Relaxed surfaces of Ca4Ni2RhC5 (C2/m)

Miller indices refer to the conventional cell with roughly a = 11.1 Å, b = 3.9 Å, c = 9.8 Å, beta = 112.8°. A slab's termination, or an adsorbate's site, needn't be the most stable one. Unless it was free, the lattice is the bulk crystal's, which may come from another functional.

A (001) slab (10 C, 8 Ca, 4 Ni and 2 Rh atoms), relaxed in r2SCAN:
24
Lattice="3.9183 0 0 -1.9591 5.5167 0 0 0 30.8934" pbc="T T F"
C 0 2.053 7.63
Ca 1.959 5.049 7.731
C 0 3.198 8.201
Ca 1.959 2.089 9.519
Ni 0 4.461 9.52
C 0 5.514 11.012
Rh 1.959 5.509 11.003
Ni 1.959 1.094 12.474
Ca 0 3.404 12.458
C 1.959 2.323 13.772
Ca 0 0.403 14.507
C 1.959 3.404 14.475
C 1.959 0.398 16.418
Ca 0 3.399 16.387
C 1.959 1.479 17.122
Ca 0 0.398 18.435
Ni 1.959 2.708 18.419
Rh 0 3.809 19.89
C 1.959 3.805 19.881
Ca 1.959 1.713 21.375
Ni 1.959 4.858 21.374
C 0 0.604 22.693
Ca 0 4.269 23.163
C 0 1.749 23.263

A (100) slab (15 C, 12 Ca, 6 Ni and 3 Rh atoms), relaxed in r2SCAN:
36
Lattice="3.9183 0 0 0 9.6597 0 0 0 30.2873" pbc="T T F"
Ca 0 7.583 7.91
C 1.959 0.249 8.429
Ca 0 2.041 9.034
C 1.959 8.775 9.03
Ni 1.959 7.059 9.655
Rh 0 5.28 10.027
C 1.959 5.265 9.984
Ni 1.959 3.508 10.464
C 1.959 1.849 11.13
Ca 0 8.78 11.128
C 1.959 0.81 11.895
Ca 1.959 5.837 12.512
Ca 0 2.661 12.632
C 0 7.69 13.385
C 0 6.597 14.067
Ca 1.959 9.449 14.184
Ni 0 4.915 14.677
C 0 3.146 15.144
Rh 1.959 3.146 15.144
Ni 0 1.376 15.61
Ca 1.959 6.502 16.104
C 0 9.355 16.22
C 0 8.261 16.902
Ca 0 3.63 17.655
Ca 1.959 0.454 17.776
C 1.959 5.482 18.393
C 1.959 4.442 19.158
Ca 0 7.171 19.159
Ni 1.959 2.783 19.824
Rh 0 1.011 20.261
C 1.959 1.026 20.303
Ni 1.959 8.892 20.632
Ca 0 4.25 21.253
C 1.959 7.176 21.257
C 1.959 6.042 21.858
Ca 0 8.368 22.378

A (201) slab (15 C, 12 Ca, 6 Ni and 3 Rh atoms), relaxed in r2SCAN:
36
Lattice="3.9183 0 0 1.9591 12.8721 0 0 0 25.7365" pbc="T T F"
Ca 3.918 2.916 7.649
Ca 3.918 11.885 7.83
C 1.959 5.268 8.68
C 1.959 3.981 8.778
Ni 1.959 7.05 8.872
C 3.918 0.849 8.997
C 1.959 8.866 9.095
Rh 3.918 8.947 9.271
C 1.959 12.473 9.338
Ni 1.959 10.672 9.381
Ca 3.918 5.491 10.345
Ca 1.959 2.115 10.546
Ca 3.918 11.484 11.342
Ca 1.959 8.302 11.637
C 3.918 1.312 12.345
Ni 3.918 3.099 12.458
C 3.918 0.039 12.557
Rh 1.959 4.885 12.868
C 3.918 4.885 12.868
C 3.918 9.73 13.18
Ni 3.918 6.67 13.279
C 3.918 8.457 13.392
Ca 1.959 1.467 14.1
Ca 1.959 11.157 14.394
Ca 1.959 7.655 15.191
Ca 3.918 4.278 15.392
C 3.918 10.168 16.398
Ni 3.918 11.97 16.355
Rh 3.918 0.822 16.465
C 1.959 0.904 16.642
C 3.918 8.92 16.74
Ni 1.959 2.719 16.864
C 1.959 5.789 16.959
C 1.959 4.502 17.056
Ca 1.959 10.756 17.907
Ca 3.918 6.854 18.087

A (111) slab (40 C, 32 Ca, 16 Ni and 8 Rh atoms), relaxed in r2SCAN:
96
Lattice="10.4241 0 0 -2.5513 11.4271 0 0 0 27.9115" pbc="T T F"
Rh -2.338 11.141 7.713
Ca 1.486 2.958 7.903
Ca 0.014 8.865 7.888
C 2.816 5.129 8.44
C 1.653 10.858 8.47
C 3.869 4.409 8.593
Ni 1.173 5.883 8.615
C 2.688 10.11 8.574
Ni 2.597 0.214 8.698
C -0.455 6.536 8.994
C 0.868 0.776 9.079
Ca 4.978 10.996 9.23
Ca 4.738 2.048 9.332
Ca 3.32 7.745 9.314
Ni 9.607 1.478 9.445
Ca 6.097 5.368 9.35
Ni 8.331 7.13 9.399
C 8.045 2.344 9.7
C 6.755 7.965 9.728
C 7.098 3.171 9.96
C 5.783 8.745 10.031
Ca -0.928 4.399 10.354
Ca -2.22 10.021 10.379
Rh 0.332 7.428 10.601
Rh 1.578 1.714 10.656
Ca 2.701 4.675 11.039
Ca 1.465 10.417 11.037
C 6.481 0.165 11.66
C 5.488 0.984 11.73
C 5.162 5.837 11.74
C 4.174 6.666 11.75
Ni 3.922 1.826 11.982
Ni 2.621 7.527 11.974
Ca 8.81 1.354 12.263
C 2.26 2.511 12.324
Ca 7.486 7.059 12.282
C 0.976 8.251 12.295
Ca 6.145 3.639 12.486
Ca 4.827 9.356 12.475
Ni -0.7 8.886 12.64
Ni 0.596 3.189 12.656
C 9.475 4.046 12.948
C 8.172 9.726 12.952
C 8.495 4.875 13.063
C 7.202 10.561 13.104
Ca 1.746 0.359 13.624
Ca 0.464 6.115 13.617
Rh 1.651 9.079 13.94
Rh 2.965 3.324 13.971
Ca 5.421 0.617 14.287
Ca 4.152 6.289 14.294
C 7.838 1.842 14.808
C 6.545 7.528 14.848
C 6.868 2.677 14.959
C 5.564 8.357 14.963
Ni 5.316 3.517 15.271
Ni 4.02 9.214 15.255
Ca -0.211 3.047 15.437
Ca -1.53 8.764 15.425
C 3.64 4.152 15.617
Ca 7.554 5.344 15.629
C 2.355 9.892 15.587
Ca 6.23 11.049 15.648
Ni 1.995 4.876 15.937
Ni 0.693 10.577 15.929
C 0.442 5.737 16.161
C -0.547 6.566 16.171
C -0.872 11.419 16.181
C 0.686 0.811 16.251
Ca 3.151 1.986 16.874
Ca 1.915 7.728 16.873
Rh 4.283 4.975 17.311
Rh 3.038 10.689 17.255
Ca 6.836 2.383 17.533
Ca 5.544 8.005 17.558
C 9.257 3.658 17.881
C 7.942 9.232 17.951
C 8.285 4.438 18.184
C 6.995 10.06 18.211
Ni 6.708 5.273 18.512
Ni 5.432 10.926 18.467
Ca 1.296 4.658 18.598
Ca -1.481 7.035 18.561
Ca -0.123 10.355 18.58
Ca 10.061 1.407 18.682
C 6.299 0.2 18.832
C 5.071 5.867 18.917
Ni 4.57 0.762 19.213
C 1.928 2.293 19.337
Ni 3.442 6.52 19.296
C 0.747 7.994 19.318
C 2.963 1.545 19.441
C 1.8 7.274 19.472
Ca 4.602 3.538 20.023
Ca 3.13 9.446 20.008
Rh 6.954 1.262 20.198
